Relaxed surfaces of BiS4Nb2 (R-3m)

Miller indices refer to the conventional cell with roughly a = 3.4 Å, c = 44.3 Å. A slab's termination, or an adsorbate's site, needn't be the most stable one. Unless it was free, the lattice is the bulk crystal's, which may come from another functional.

A (0001) slab (1 Bi, 2 Nb and 4 S atoms), relaxed in RPBE:
7
Lattice="3.375 0 0 -1.6875 2.9228 0 0 0 26.5404" pbc="T T F"
S 0 0 7.299
Nb 0 1.949 8.842
S 0 0 10.404
Bi 0 0 13.27
S 0 0 16.136
Nb 1.688 0.974 17.698
S 0 0 19.242

A (0001) slab with H added as an adsorbate (3 Bi, 1 H, 6 Nb and 12 S atoms), relaxed in RPBE with the first 12 atoms held:
22
Lattice="0 5.8457 0 -5.0625 2.9228 0 0 0 26.5404" pbc="T T F"
S 0 0 6.049
S -1.688 2.923 6.049
S -3.375 5.846 6.049
Nb -3.375 1.949 7.592
Nb 0 1.949 7.592
Nb -1.688 4.871 7.592
S 0 0 9.154
S -1.688 2.923 9.154
S -3.375 5.846 9.154
Bi 0 0 12.02
Bi -1.688 2.923 12.02
Bi -3.375 5.846 12.02
S -1.688 2.923 14.899
S -3.375 5.846 14.899
S 0 0 14.975
Nb -1.739 1.004 16.466
Nb 0 3.838 16.466
Nb -3.323 3.927 16.466
S 0 0 17.955
S -1.688 2.923 18.054
S -3.375 5.846 18.054
H 0 0 19.318

A (0001) slab with H added as an adsorbate (3 Bi, 1 H, 6 Nb and 12 S atoms), relaxed in RPBE with the first 12 atoms held:
22
Lattice="0 5.8457 0 -5.0625 2.9228 0 0 0 26.5404" pbc="T T F"
S 0 0 6.049
S -1.688 2.923 6.049
S -3.375 5.846 6.049
Nb -3.375 1.949 7.592
Nb 0 1.949 7.592
Nb -1.688 4.871 7.592
S 0 0 9.154
S -1.688 2.923 9.154
S -3.375 5.846 9.154
Bi 0 0 12.02
Bi -1.688 2.923 12.02
Bi -3.375 5.846 12.02
S -1.694 2.914 14.904
S -3.375 5.842 14.931
S -5.056 8.759 14.904
Nb -1.666 0.97 16.458
Nb -3.375 3.886 16.459
Nb -0.021 3.893 16.458
S -1.671 2.913 18.027
S -0.017 5.836 18.027
S -3.375 6.005 18.148
H -3.375 4.589 18.397

A (0001) slab with H added as an adsorbate (3 Bi, 1 H, 6 Nb and 12 S atoms), relaxed in RPBE with the first 12 atoms held:
22
Lattice="0 5.8457 0 -5.0625 2.9228 0 0 0 26.5404" pbc="T T F"
S 0 0 6.049
S -1.688 2.923 6.049
S -3.375 5.846 6.049
Nb -3.375 1.949 7.592
Nb 0 1.949 7.592
Nb -1.688 4.871 7.592
S 0 0 9.154
S -1.688 2.923 9.154
S -3.375 5.846 9.154
Bi 0 0 12.02
Bi -1.688 2.923 12.02
Bi -3.375 5.846 12.02
S -0.037 0.021 14.915
S -1.651 2.944 14.915
S -3.375 5.803 14.915
Nb -1.702 0.983 16.494
H -3.375 1.949 16.497
Nb -3.375 3.881 16.494
Nb -5.048 6.828 16.494
S -0.036 0.021 18.077
S -1.652 2.943 18.077
S -3.375 5.805 18.077
